Relaxed structures from a DFT study of these cases:
- trichloro(cyclopentadienyl)hafnium adsorbed on a full inhibitor layer of acetylacetone (enol) (bound by Hacac + NH2* → C5H7O2* + NH3; 3.4 per nm²) on amorphous Si3N4 with 4.3 NH2 and 4.3 NH per nm²
- the reaction [C5H7O2]* + HfCpCl3 → Cl* + [C5H7O2]Hf(C5H5)Cl2 (HfCpCl3 = trichloro(cyclopentadienyl)hafnium) at a full inhibitor layer of acetylacetone (enol) (bound by Hacac + NH2* → C5H7O2* + NH3; 3.4 per nm²) on amorphous Si3N4 with 4.3 NH2 and 4.3 NH per nm²
- the reaction N-H* + HfCpCl3 → N-Hf(C5H5)Cl2* + HCl (HfCpCl3 = trichloro(cyclopentadienyl)hafnium) at a full inhibitor layer of acetylacetone (enol) (bound by Hacac + NH2* → C5H7O2* + NH3; 3.4 per nm²) on amorphous Si3N4 with 4.3 NH2 and 4.3 NH per nm²
- trichloro(cyclopentadienyl)hafnium adsorbed on a full inhibitor layer of acetylacetone (enol) (bound by Hacac + NH2* → C5H7O2* + NH3; 3.4 per nm²), less one molecule per cell, on amorphous Si3N4 with 4.3 NH2 and 4.3 NH per nm²
- the reaction N-H* + HfCpCl3 → N-Hf(C5H5)Cl2* + HCl (HfCpCl3 = trichloro(cyclopentadienyl)hafnium) at a full inhibitor layer of acetylacetone (enol) (bound by Hacac + NH2* → C5H7O2* + NH3; 3.4 per nm²), less one molecule per cell, on amorphous Si3N4 with 4.3 NH2 and 4.3 NH per nm²
- the reaction [C5H7O2]* + HfCpCl3 → Cl* + [C5H7O2]Hf(C5H5)Cl2 (HfCpCl3 = trichloro(cyclopentadienyl)hafnium) at a full inhibitor layer of acetylacetone (enol) (bound by Hacac + NH2* → C5H7O2* + NH3; 3.4 per nm²), less one molecule per cell, on amorphous Si3N4 with 4.3 NH2 and 4.3 NH per nm²

They can include metastable forms and reference structures, such as a clean host or a free molecule. Learned potentials proposed many of the starting structures, and made any amorphous part.

A slab (C20Cl3H48HfN43O6Si31), relaxed in r2SCAN+rVV10 with the first 39 atoms held:
152
Lattice="10.7284 0 0 0.5929 10.8538 0 0 0 30" pbc="T T F"
H 2.188 4.547 6
H 5.754 2.33 6.18
H 10.494 4.261 6.169
H 3.997 7.335 6.398
H 6.981 8.052 6.417
H 3.483 2.948 6.589
H 6.258 10.457 6.727
H 5.228 4.859 6.786
Si 1.007 4.577 6.898
H 1.956 8.568 7.009
H 10.335 1.802 7.178
N 3.734 6.919 7.282
Si 5.192 1.868 7.478
N 3.711 2.662 7.536
N 8.811 6.255 7.483
H 2.967 10.382 7.474
N 5.474 0.144 7.553
H 8.732 0.884 7.606
H 11.187 8.916 7.608
N 0.959 6.191 7.706
Si 7.428 7.49 7.714
N 8.138 0.096 7.828
Si 4.791 5.75 7.882
Si 2.231 7.385 7.867
N 10.335 8.554 8.019
N 1.193 3.546 8.275
Si 10.277 6.88 8.401
N 3.258 10.443 8.433
Si 10.619 2.415 8.501
N 6.178 6.616 8.522
Si 6.697 0.455 8.707
N 6.376 2.136 8.839
Si 2.889 3.427 8.774
Si 9.291 9.658 8.783
Si 8.696 4.95 8.914
N 7.897 8.588 8.904
N 9.094 3.269 8.985
N 3.942 4.813 9.137
N 2.371 7.853 9.543
N 0.55 1.139 9.549
Si 2.267 0.796 9.614
Si 3.492 9.26 9.631
Si 7.499 3.024 9.843
N 9.779 5.977 9.791
N 7.276 4.738 9.897
N 3.066 2.272 10.01
N 4.987 8.624 10.003
Si 6.644 8.922 10.04
Si 6.426 6.196 10.217
N 7.108 10.535 10.337
N 9.654 10.547 10.297
Si 3.934 5.088 10.83
N 3.433 10.561 10.803
Si 10.538 0.268 10.882
Si 1.973 7.072 11.103
N 7.042 7.587 11.101
N 5.017 6.284 11.25
N 2.314 5.342 11.318
Si 10.019 5.764 11.448
N 7.79 2.443 11.455
Si 8.439 10.365 11.498
Si 3.656 2.451 11.632
N 4.643 3.787 11.605
Si 4.721 7.948 11.624
N 0.984 9.685 11.593
N 0.388 7.054 11.734
N 10.495 4.118 11.789
N 3.05 7.996 12.136
N 4.735 1.268 12.241
N 10.499 1.361 12.25
Si 9.425 2.764 12.29
Si 1.408 4.238 12.335
N 8.992 8.882 12.305
Si 4.381 10.707 12.258
Si 10.657 8.578 12.401
H 5.139 3.981 12.473
N 8.718 6.043 12.548
Si 7.964 7.549 12.512
Si 6.457 1.75 12.553
N 2.211 2.72 12.608
N 5.268 9.283 12.59
Si 2.149 9.362 12.836
N 7.385 0.368 12.902
Si 1.267 1.378 13.209
N 2.94 10.837 13.307
H 8.938 5.649 13.46
H 5.789 9.286 13.46
H 7.788 10.643 13.714
N 6.206 2.866 13.823
H 3.555 6.188 13.807
N 9.052 3.095 13.935
O 1.139 4.912 13.854
H 6.272 5.391 13.903
N 0.877 8.782 13.852
O 7.196 7.867 13.957
H 7.069 3.235 14.215
H 9.637 3.791 14.39
H 3.723 4.518 14.357
H 9.032 2.264 14.514
H 5.522 2.608 14.52
C 3.331 5.502 14.631
H 0.973 8.086 14.58
O 0.734 1.612 14.762
C 1.862 5.438 14.83
H 10.309 10.693 14.833
C 6.58 5.754 14.886
C 6.537 7.229 14.923
H 7.611 5.425 15.046
O 6.22 10.185 15.241
H 3.408 1.708 15.321
O 9.712 5.526 15.453
H 3.828 5.855 15.529
H 5.947 5.316 15.651
C 1.397 1.365 15.916
H 2.554 3.148 15.903
C 5.875 7.92 15.89
C 9.934 10.788 15.851
H 8.951 0.946 15.976
C 1.267 5.906 15.966
C 5.738 9.355 16.021
H 9.13 10.072 16.018
C 2.696 2.078 16.07
C 10.576 5.914 16.25
H 6.129 1.469 16.423
H 7.576 3.768 16.511
H 1.926 6.298 16.731
H 5.394 7.317 16.651
C 0.904 0.545 16.868
H 3.838 9.645 16.926
C 11.027 10.56 16.855
H 3.113 1.931 17.064
C 6.844 1.762 17.181
C 7.616 2.953 17.217
C 4.891 9.808 17.181
H 4.439 0.014 17.372
C 10.171 6.46 17.59
H 10.344 7.543 17.612
O 10.914 9.685 17.711
H 1.509 0.423 17.759
H 9.114 6.268 17.768
Cl 4.852 4.615 18.018
H 5.093 9.233 18.087
C 7.22 0.968 18.291
C 8.451 2.897 18.356
H 10.779 6.034 18.391
H 7.41 10.853 18.541
H 9.136 3.666 18.679
C 8.203 1.671 19.023
Hf 6.109 2.996 19.179
H 8.675 1.34 19.936
Cl 4.45 1.54 19.948
Cl 6.903 4.104 21.067

A slab (C15H43N43O6Si31), relaxed in r2SCAN+rVV10 with the first 39 atoms held:
138
Lattice="10.7284 0 0 0.5929 10.8538 0 0 0 27.5" pbc="T T F"
H 2.188 4.547 6
H 5.754 2.33 6.18
H 10.494 4.261 6.169
H 3.997 7.335 6.398
H 6.981 8.052 6.417
H 3.483 2.948 6.589
H 6.258 10.457 6.727
H 5.228 4.859 6.786
Si 1.007 4.577 6.898
H 1.956 8.568 7.009
H 10.335 1.802 7.178
N 3.734 6.919 7.282
Si 5.192 1.868 7.478
N 3.711 2.662 7.536
N 8.811 6.255 7.483
H 2.967 10.382 7.474
N 5.474 0.144 7.553
H 8.732 0.884 7.605
H 11.187 8.916 7.608
N 0.959 6.191 7.706
Si 7.428 7.49 7.714
N 8.138 0.096 7.828
Si 4.791 5.75 7.882
Si 2.231 7.385 7.867
N 10.335 8.554 8.019
N 1.193 3.546 8.275
Si 10.277 6.88 8.401
N 3.258 10.443 8.433
Si 10.619 2.415 8.501
N 6.178 6.616 8.522
Si 6.697 0.455 8.707
N 6.376 2.136 8.839
Si 2.889 3.427 8.774
Si 9.291 9.658 8.783
Si 8.696 4.95 8.914
N 7.897 8.588 8.904
N 9.094 3.269 8.985
N 3.942 4.813 9.137
N 2.371 7.853 9.543
N 0.535 1.125 9.546
Si 2.256 0.796 9.61
Si 3.486 9.263 9.633
Si 7.5 3.029 9.84
N 9.793 5.967 9.791
N 7.274 4.742 9.889
N 3.062 2.267 10.003
N 4.986 8.641 10.015
Si 6.646 8.922 10.042
Si 6.428 6.201 10.213
N 9.652 10.488 10.319
N 7.111 10.533 10.355
Si 3.938 5.092 10.825
N 3.42 10.567 10.803
Si 10.53 0.247 10.888
Si 1.965 7.07 11.106
N 7.053 7.587 11.092
N 5.017 6.291 11.239
N 2.317 5.341 11.313
N 7.797 2.469 11.452
Si 10.024 5.757 11.456
Si 8.432 10.316 11.527
Si 3.672 2.446 11.615
N 4.654 3.785 11.586
Si 4.7 7.949 11.623
N 0.974 9.683 11.647
N 11.109 7.052 11.746
N 10.518 4.122 11.808
N 3.038 7.985 12.14
N 4.751 1.265 12.227
N 10.505 1.362 12.233
Si 4.393 10.7 12.242
Si 9.439 2.766 12.29
Si 1.431 4.234 12.34
H 5.165 3.984 12.444
Si 10.658 8.561 12.446
N 8.977 8.847 12.39
Si 6.475 1.76 12.544
N 8.722 6.03 12.544
Si 7.925 7.515 12.528
N 2.227 2.706 12.594
N 5.283 9.274 12.595
N 7.364 0.351 12.89
Si 2.159 9.343 12.872
Si 1.278 1.367 13.18
H 8.529 5.313 13.234
N 2.955 10.83 13.313
H 5.279 9.046 13.59
H 7.663 0.073 13.814
N 6.232 2.881 13.815
H 3.748 5.968 13.765
N 9.06 3.142 13.918
O 1.255 4.88 13.895
O 6.976 7.572 13.924
N 0.891 8.756 13.897
H 3.85 4.237 14.11
H 7.086 3.292 14.186
H 9.707 3.768 14.395
H 8.952 2.322 14.514
H 5.584 2.607 14.54
C 3.557 5.205 14.523
H 1.039 8.019 14.575
O 0.717 1.652 14.715
C 2.112 5.172 14.864
H 9.277 6.959 15.05
O 4.333 8.156 15.001
H 9.241 8.728 15.104
C 7.325 7.812 15.187
H 4.171 5.424 15.393
H 3.201 1.045 15.538
C 8.78 7.819 15.502
O 8.979 0.596 15.57
C 1.135 1.3 15.923
O 10.082 4.947 15.986
H 2.748 2.662 16.089
C 1.677 5.429 16.132
C 4.968 8.197 16.055
C 2.562 1.594 16.236
C 6.401 8.054 16.166
C 9.617 0.388 16.599
C 0.325 5.329 16.634
H 8.943 7.785 16.577
C 0.279 0.747 16.823
H 2.443 5.714 16.844
H 3.168 8.572 17.15
H 6.813 8.177 17.16
H 2.818 1.32 17.258
C 4.226 8.426 17.357
H 8.543 10.225 17.478
H 0.684 0.524 17.802
C 9.529 10.572 17.776
H 4.626 9.301 17.877
H 4.361 7.572 18.026
C 10.877 5.73 18.087
H 10.126 9.742 18.16
H 0.526 6.743 18.252
H 9.826 5.675 18.36
H 8.834 0.441 18.59
H 0.729 5.067 18.735

A slab (C20Cl2H47HfN43O6Si31), relaxed in r2SCAN+rVV10 with the first 39 atoms held:
150
Lattice="10.7284 0 0 0.5929 10.8538 0 0 0 30" pbc="T T F"
H 2.188 4.547 6
H 5.754 2.33 6.18
H 10.494 4.261 6.169
H 3.997 7.335 6.398
H 6.981 8.052 6.417
H 3.483 2.948 6.589
H 6.258 10.457 6.727
H 5.228 4.859 6.786
Si 1.007 4.577 6.898
H 1.956 8.568 7.009
H 10.335 1.802 7.178
N 3.734 6.919 7.282
Si 5.192 1.868 7.478
N 3.711 2.662 7.536
N 8.811 6.255 7.483
H 2.967 10.382 7.474
N 5.474 0.144 7.553
H 8.732 0.884 7.606
H 11.187 8.916 7.608
N 0.959 6.191 7.706
Si 7.428 7.49 7.714
N 8.138 0.096 7.828
Si 4.791 5.75 7.882
Si 2.231 7.385 7.867
N 10.335 8.554 8.019
N 1.193 3.546 8.275
Si 10.277 6.88 8.401
N 3.258 10.443 8.433
Si 10.619 2.415 8.501
N 6.178 6.616 8.522
Si 6.697 0.455 8.707
N 6.376 2.136 8.839
Si 2.889 3.427 8.774
Si 9.291 9.658 8.783
Si 8.696 4.95 8.914
N 7.897 8.588 8.904
N 9.094 3.269 8.985
N 3.942 4.813 9.137
N 2.371 7.853 9.543
Si 2.281 0.807 9.612
N 0.56 1.152 9.566
Si 3.485 9.265 9.633
N 9.787 5.976 9.788
Si 7.489 3.03 9.856
N 7.276 4.745 9.897
N 3.095 2.279 10.009
N 4.983 8.634 9.991
Si 6.636 8.929 10.029
Si 6.426 6.204 10.214
N 7.113 10.535 10.329
N 9.669 10.537 10.289
Si 3.938 5.079 10.836
N 3.45 10.577 10.796
Si 10.55 0.254 10.886
Si 1.979 7.055 11.105
N 7.014 7.606 11.105
N 5.012 6.283 11.231
N 2.318 5.32 11.351
Si 10.011 5.753 11.448
N 7.78 2.497 11.494
Si 8.446 10.323 11.475
Si 3.686 2.446 11.635
N 4.666 3.795 11.647
Si 4.728 7.947 11.608
N 1.007 9.674 11.593
N 10.484 4.093 11.746
N 0.399 7.025 11.754
N 3.056 7.979 12.125
Si 9.415 2.73 12.233
Si 4.416 10.701 12.241
N 4.762 1.274 12.25
N 10.5 1.34 12.275
Si 1.388 4.196 12.325
N 9.027 8.851 12.277
Si 10.687 8.562 12.397
H 5.12 4.069 12.512
N 8.728 6.075 12.543
Si 7.945 7.574 12.512
N 2.212 2.693 12.572
N 5.286 9.275 12.576
Si 6.482 1.724 12.68
N 7.366 0.294 12.845
Si 2.186 9.348 12.836
Si 1.3 1.343 13.209
H 8.322 5.387 13.167
N 2.977 10.818 13.295
H 5.301 9.048 13.575
H 7.682 0.002 13.761
N 0.905 8.78 13.849
N 9.143 3.089 13.938
O 1.013 4.688 13.927
O 7.081 7.817 13.92
H 2.909 6.63 14.047
H 9.394 4.067 14.072
N 6.35 2.517 14.181
H 3.628 5.059 14.287
H 9.906 2.605 14.424
H 5.377 2.554 14.462
H 1.009 8.091 14.58
O 0.848 1.576 14.792
C 2.965 5.796 14.753
H 2.967 3.189 14.943
C 1.619 5.203 14.98
H 9.368 7.167 14.967
H 9.502 8.936 15.004
H 3.619 1.567 15.067
C 7.509 8.195 15.126
O 4.514 8.459 15.111
Cl 7.333 5.273 15.31
C 8.965 8.078 15.411
Cl 8.775 0.654 15.598
C 3.013 2.318 15.588
H 3.426 6.153 15.67
Hf 7.713 2.872 15.762
C 1.675 1.731 15.864
C 6.668 8.689 16.081
C 5.234 8.809 16.055
O 9.847 3.809 16.248
C 1.023 5.261 16.22
H 0.889 9.928 16.158
H 3.494 2.572 16.524
H 9.142 8.059 16.484
H 5.219 1.192 16.702
C 10.51 4.743 16.745
H 4.986 3.908 16.809
H 1.588 5.842 16.939
H 7.154 8.98 17.003
H 3.829 10.114 16.986
C 1.34 1.401 17.122
C 5.885 1.885 17.19
C 0.752 10.013 17.236
C 5.757 3.297 17.252
C 4.576 9.377 17.291
H 10.533 9.579 17.548
C 0.25 0.587 17.704
H 1.57 9.468 17.722
H 9.03 5.814 17.784
H 4.043 8.571 17.804
C 7.072 1.534 17.864
H 2.018 1.772 17.885
H 7.479 0.543 17.969
C 6.869 3.8 17.96
C 10.011 5.386 18.007
H 5.279 9.827 17.991
H 7.059 4.844 18.148
C 7.688 2.713 18.328
H 10.668 6.167 18.379
O 10.342 0.991 18.661
H 8.634 2.74 18.846
H 9.867 4.624 18.774

A slab (C15H43N43O6Si31), relaxed in r2SCAN+rVV10 with the first 39 atoms held:
138
Lattice="10.7284 0 0 0.5929 10.8538 0 0 0 27.5" pbc="T T F"
H 2.188 4.547 6
H 5.754 2.33 6.18
H 10.494 4.261 6.169
H 3.997 7.335 6.398
H 6.981 8.052 6.417
H 3.483 2.948 6.589
H 6.258 10.457 6.727
H 5.228 4.859 6.786
Si 1.007 4.577 6.898
H 1.956 8.568 7.009
H 10.335 1.802 7.178
N 3.734 6.919 7.282
Si 5.192 1.868 7.478
N 3.711 2.662 7.536
N 8.811 6.255 7.483
H 2.967 10.382 7.474
N 5.474 0.144 7.553
H 8.732 0.884 7.605
H 11.187 8.916 7.608
N 0.959 6.191 7.706
Si 7.428 7.49 7.714
N 8.138 0.096 7.828
Si 4.791 5.75 7.882
Si 2.231 7.385 7.867
N 10.335 8.554 8.019
N 1.193 3.546 8.275
Si 10.277 6.88 8.401
N 3.258 10.443 8.433
Si 10.619 2.415 8.501
N 6.178 6.616 8.522
Si 6.697 0.455 8.707
N 6.376 2.136 8.839
Si 2.889 3.427 8.774
Si 9.291 9.658 8.783
Si 8.696 4.95 8.914
N 7.897 8.588 8.904
N 9.094 3.269 8.985
N 3.942 4.813 9.137
N 2.371 7.853 9.543
N 0.547 1.138 9.549
Si 2.266 0.796 9.613
Si 3.491 9.26 9.631
Si 7.498 3.025 9.842
N 9.783 5.975 9.792
N 7.274 4.739 9.893
N 3.067 2.27 10.008
N 4.986 8.625 10.009
Si 6.644 8.92 10.039
Si 6.425 6.197 10.217
N 7.105 10.533 10.337
N 9.651 10.538 10.302
Si 3.935 5.091 10.829
N 3.431 10.561 10.803
Si 10.534 0.266 10.882
Si 1.968 7.076 11.105
N 7.045 7.585 11.096
N 2.314 5.347 11.313
N 5.016 6.287 11.253
N 7.793 2.455 11.457
Si 10.018 5.765 11.451
Si 8.434 10.357 11.501
Si 3.662 2.45 11.628
N 4.645 3.789 11.605
Si 4.715 7.95 11.629
N 0.978 9.684 11.597
N 11.112 7.058 11.742
N 10.503 4.123 11.802
N 3.044 7.997 12.141
N 4.74 1.267 12.238
N 10.499 1.363 12.247
Si 9.428 2.769 12.292
Si 1.42 4.242 12.334
N 8.978 8.874 12.322
Si 4.383 10.706 12.255
Si 10.649 8.58 12.411
H 5.129 3.983 12.48
N 8.706 6.028 12.541
Si 7.951 7.533 12.515
Si 6.463 1.757 12.551
N 2.216 2.72 12.6
N 5.267 9.281 12.596
Si 2.144 9.366 12.84
N 7.395 0.377 12.896
Si 1.27 1.382 13.197
N 2.939 10.841 13.302
H 8.916 5.622 13.45
H 5.762 9.285 13.484
H 7.778 10.65 13.702
N 6.212 2.869 13.831
H 3.619 6.152 13.779
N 9.065 3.104 13.938
O 1.196 4.916 13.858
O 7.143 7.804 13.944
N 0.868 8.799 13.861
H 7.084 3.25 14.191
H 6.25 5.341 14.18
H 9.68 3.77 14.396
H 3.785 4.503 14.386
H 8.991 2.276 14.517
H 5.617 2.52 14.572
C 3.395 5.497 14.626
H 0.967 8.102 14.588
O 0.752 1.627 14.757
C 1.924 5.446 14.826
H 9.617 0.063 14.89
C 6.641 7.241 15.037
C 6.662 5.762 15.099
H 3.441 1.652 15.207
H 7.695 5.418 15.19
O 6.349 10.207 15.159
O 9.784 5.613 15.377
H 3.896 5.886 15.509
C 9.315 0.004 15.934
C 1.449 1.327 15.876
H 2.643 3.082 15.876
C 2.771 2.004 15.999
H 6.099 5.391 15.952
C 1.328 5.923 15.957
C 6.155 8.011 16.05
C 6.123 9.457 16.114
H 9.146 10.089 16.055
H 8.891 0.973 16.222
C 10.63 5.954 16.212
H 1.98 6.318 16.726
C 0.975 0.484 16.817
C 11.069 10.543 16.838
H 5.806 7.478 16.926
H 3.231 1.804 16.964
H 5.164 0.272 17.401
C 5.792 10.041 17.465
C 10.196 6.463 17.556
H 10.367 7.544 17.605
H 1.621 0.299 17.666
H 9.137 6.262 17.702
O 10.982 9.632 17.658
H 4.833 9.657 17.824
H 6.552 9.744 18.193
H 10.783 6.014 18.359

A slab (C20Cl3H48HfN43O6Si31), relaxed in r2SCAN+rVV10 with the first 39 atoms held:
152
Lattice="10.7284 0 0 0.5929 10.8538 0 0 0 30" pbc="T T F"
H 2.188 4.547 6
H 5.754 2.33 6.18
H 10.494 4.261 6.169
H 3.997 7.335 6.398
H 6.981 8.052 6.417
H 3.483 2.948 6.589
H 6.258 10.457 6.727
H 5.228 4.859 6.786
Si 1.007 4.577 6.898
H 1.956 8.568 7.009
H 10.335 1.802 7.178
N 3.734 6.919 7.282
Si 5.192 1.868 7.478
N 3.711 2.662 7.536
N 8.811 6.255 7.483
H 2.967 10.382 7.474
N 5.474 0.144 7.553
H 8.732 0.884 7.606
H 11.187 8.916 7.608
N 0.959 6.191 7.706
Si 7.428 7.49 7.714
N 8.138 0.096 7.828
Si 4.791 5.75 7.882
Si 2.231 7.385 7.867
N 10.335 8.554 8.019
N 1.193 3.546 8.275
Si 10.277 6.88 8.401
N 3.258 10.443 8.433
Si 10.619 2.415 8.501
N 6.178 6.616 8.522
Si 6.697 0.455 8.707
N 6.376 2.136 8.839
Si 2.889 3.427 8.774
Si 9.291 9.658 8.783
Si 8.696 4.95 8.914
N 7.897 8.588 8.904
N 9.094 3.269 8.985
N 3.942 4.813 9.137
N 2.371 7.853 9.543
Si 2.253 0.796 9.615
N 0.532 1.134 9.565
Si 3.484 9.264 9.636
Si 7.501 3.023 9.838
N 9.8 5.962 9.78
N 7.272 4.735 9.889
N 3.065 2.265 10.003
N 4.984 8.647 10.033
Si 6.646 8.916 10.039
Si 6.424 6.194 10.212
N 7.104 10.528 10.348
N 9.648 10.509 10.327
Si 3.934 5.095 10.825
N 3.415 10.565 10.807
Si 10.529 0.258 10.913
Si 1.964 7.079 11.108
N 7.056 7.579 11.078
N 5.012 6.295 11.238
N 2.318 5.351 11.316
N 7.802 2.436 11.446
Si 10.046 5.743 11.435
Si 8.423 10.333 11.521
Si 3.667 2.448 11.619
N 4.65 3.787 11.585
Si 4.701 7.95 11.636
N 0.956 9.676 11.64
N 11.106 7.058 11.737
N 10.538 4.104 11.77
N 3.034 7.999 12.148
N 4.743 1.263 12.238
N 10.507 1.36 12.285
Si 9.448 2.775 12.276
Si 1.436 4.234 12.338
Si 4.373 10.704 12.255
Si 10.633 8.559 12.449
N 8.944 8.848 12.391
Si 6.466 1.771 12.544
H 5.149 3.988 12.451
N 8.731 5.994 12.49
Si 7.933 7.473 12.51
N 2.232 2.711 12.597
N 5.274 9.277 12.627
N 7.393 0.384 12.913
Si 2.131 9.355 12.873
Si 1.284 1.389 13.237
H 8.644 5.363 13.278
N 2.935 10.831 13.311
H 5.347 9.11 13.629
H 3.567 6.226 13.676
H 7.786 10.645 13.708
N 6.206 2.906 13.798
N 9.038 3.235 13.867
O 1.21 4.884 13.874
N 0.864 8.765 13.892
H 7.005 3.426 14.14
H 3.859 4.559 14.165
Cl 6.885 7.33 14.296
H 9.704 3.821 14.369
H 8.757 2.478 14.473
H 5.535 2.678 14.517
C 3.448 5.515 14.497
H 0.989 8.064 14.612
O 0.809 1.714 14.805
C 2.003 5.378 14.82
H 3.302 2.584 14.998
H 4.02 5.888 15.342
H 3.413 0.873 15.411
H 9.116 9.598 15.376
H 9.398 1.153 15.829
C 3.044 1.842 15.757
O 9.909 5.253 15.777
C 1.56 1.783 15.929
C 1.494 5.755 16.026
H 9.288 7.978 16.001
Cl 4.262 8.767 16.053
C 9.351 9.034 16.282
H 9.102 2.797 16.419
C 10.848 5.643 16.472
H 10.364 9.281 16.594
C 9.224 1.753 16.723
H 3.526 2.091 16.7
H 2.203 6.166 16.733
O 7.116 9.078 17.047
H 8.325 1.432 17.246
C 1.031 1.792 17.178
H 6.99 6.157 17.328
C 8.346 9.32 17.344
H 4.321 5.896 17.39
C 10.394 1.696 17.666
C 10.607 6.028 17.915
H 1.755 1.824 17.983
H 9.538 6.096 18.106
C 4.934 6.294 18.181
C 6.344 6.419 18.155
H 11.101 6.969 18.167
Hf 5.412 8.749 18.203
H 0.301 5.254 18.564
C 8.733 9.864 18.566
H 9.769 10.128 18.718
O 10.194 1.61 18.876
Cl 3.573 9.981 19.114
C 4.467 6.795 19.419
C 6.747 6.996 19.38
O 6.55 10.009 19.432
C 7.799 10.28 19.519
H 3.437 6.869 19.729
H 7.759 7.255 19.655
C 5.589 7.233 20.159
H 8.602 0.699 20.528
C 7.637 0.226 20.7
H 6.876 0.972 20.928
H 5.56 7.705 21.129
H 8.3 10.417 21.568

A slab (C10ClH36N43O4Si31), relaxed in r2SCAN+rVV10 with the first 39 atoms held:
125
Lattice="10.7284 0 0 0.5929 10.8538 0 0 0 30" pbc="T T F"
H 2.188 4.547 6
H 5.754 2.33 6.18
H 10.494 4.261 6.169
H 3.997 7.335 6.398
H 6.981 8.052 6.417
H 3.483 2.948 6.589
H 6.258 10.457 6.727
H 5.228 4.859 6.786
Si 1.007 4.577 6.898
H 1.956 8.568 7.009
H 10.335 1.802 7.178
N 3.734 6.919 7.282
Si 5.192 1.868 7.478
N 3.711 2.662 7.536
N 8.811 6.255 7.483
H 2.967 10.382 7.474
N 5.474 0.144 7.553
H 8.732 0.884 7.606
H 11.187 8.916 7.608
N 0.959 6.191 7.706
Si 7.428 7.49 7.714
N 8.138 0.096 7.828
Si 4.791 5.75 7.882
Si 2.231 7.385 7.867
N 10.335 8.554 8.019
N 1.193 3.546 8.275
Si 10.277 6.88 8.401
N 3.258 10.443 8.433
Si 10.619 2.415 8.501
N 6.178 6.616 8.522
Si 6.697 0.455 8.707
N 6.376 2.136 8.839
Si 2.889 3.427 8.774
Si 9.291 9.658 8.783
Si 8.696 4.95 8.914
N 7.897 8.588 8.904
N 9.094 3.269 8.985
N 3.942 4.813 9.137
N 2.371 7.853 9.543
Si 2.261 0.799 9.612
N 0.54 1.132 9.551
Si 3.487 9.262 9.631
Si 7.501 3.025 9.841
N 9.789 5.969 9.787
N 7.272 4.736 9.888
N 3.068 2.269 10.008
N 4.986 8.64 10.023
Si 6.647 8.917 10.041
Si 6.425 6.193 10.214
N 7.103 10.531 10.346
N 9.647 10.518 10.314
Si 3.93 5.095 10.826
N 3.426 10.565 10.802
Si 10.531 0.258 10.889
Si 1.961 7.076 11.108
N 7.056 7.578 11.087
N 5.011 6.293 11.237
N 2.311 5.349 11.31
Si 10.028 5.752 11.446
N 7.799 2.448 11.452
Si 8.425 10.349 11.513
Si 3.663 2.455 11.629
N 4.642 3.796 11.602
Si 4.7 7.946 11.626
N 0.968 9.676 11.612
N 11.104 7.06 11.74
N 10.516 4.113 11.791
N 3.038 7.994 12.148
N 4.744 1.273 12.247
Si 4.383 10.712 12.247
N 10.503 1.355 12.252
Si 9.441 2.767 12.295
Si 1.425 4.241 12.342
Si 10.638 8.571 12.433
N 8.955 8.87 12.37
H 5.144 4.003 12.465
N 8.711 6.006 12.517
Si 7.942 7.502 12.515
Si 6.47 1.784 12.557
N 2.221 2.715 12.601
N 5.28 9.282 12.597
N 7.394 0.391 12.904
Si 2.137 9.361 12.851
Si 1.274 1.379 13.204
N 2.949 10.832 13.305
H 8.853 5.581 13.43
H 5.496 9.135 13.575
H 7.881 10.679 13.735
N 6.225 2.918 13.811
H 3.63 6.177 13.849
N 9.075 3.099 13.93
O 1.204 4.916 13.853
N 0.866 8.794 13.874
H 7.071 3.348 14.176
H 9.607 3.833 14.392
H 3.782 4.503 14.369
Cl 6.954 7.467 14.359
H 9.017 2.292 14.535
H 5.544 2.704 14.525
H 0.953 8.125 14.629
C 3.397 5.484 14.663
O 0.772 1.622 14.766
C 1.92 5.424 14.849
H 9.593 0.045 14.868
H 3.424 1.793 15.161
O 9.749 5.522 15.385
H 3.904 5.817 15.566
C 1.486 1.287 15.87
C 9.946 10.849 15.93
C 2.782 2.006 16.022
H 2.601 3.084 16.04
C 1.298 5.863 15.977
H 9.143 10.131 16.096
C 10.591 5.843 16.226
H 9.038 0.991 16.256
C 11.15 10.417 16.729
C 1.042 0.38 16.76
H 1.93 6.247 16.768
H 3.296 1.713 16.935
O 11.107 9.401 17.412
H 1.7 0.149 17.59
C 10.161 6.272 17.601
H 9.1 6.071 17.733
H 10.349 7.344 17.713
H 10.744 5.762 18.371

A molecule (C10Cl2H12HfO2), relaxed in r2SCAN+rVV10:
27
C10Cl2H12HfO2
C 1.101 2.429 2.203
C 0.933 1.539 1.015
O -0.273 1.283 0.683
C 2.038 1.036 0.328
C 1.9 0.207 -0.785
C 3.096 -0.318 -1.511
O 0.768 -0.152 -1.254
H 0.596 3.377 2.009
H 2.146 2.612 2.44
H 0.602 1.979 3.063
H 3.029 1.302 0.663
H 3.045 0.002 -2.554
H 4.03 0.018 -1.069
H 3.062 -1.409 -1.517
Hf -1.27 0.182 -0.815
C -3.043 -1.522 -0.573
C -1.869 -2.229 -0.924
C -0.955 -2.116 0.149
C -1.564 -1.342 1.162
C -2.855 -0.975 0.718
H -3.91 -1.383 -1.201
H -1.688 -2.726 -1.864
H 0.045 -2.52 0.172
H -1.111 -1.047 2.096
H -3.555 -0.349 1.247
Cl -1.473 0.129 -3.196
Cl -2.825 1.992 -0.684
